Relaxed crystal structures

Ca2Y2O5 (Cmce), relaxed in HSE06:
{"group": "Cmce", "cell": {"a": 11.446, "b": 6.36, "c": 6.391}, "sites": [["Ca", "8d", 0.2055, 0, 0], ["Y", "8f", 0, 0.1677, 0.6678], ["O", "4a", 0, 0, 0], ["O", "16g", 0.1298, 0.1544, 0.3512]]}

Sr2Y2O5 (Cmce), relaxed in HSE06:
{"group": "Cmce", "cell": {"a": 12.078, "b": 6.473, "c": 6.481}, "sites": [["Sr", "8d", 0.2038, 0, 0], ["Y", "8f", 0, 0.1693, 0.6689], ["O", "4a", 0, 0, 0], ["O", "16g", 0.1233, 0.1545, 0.3488]]}
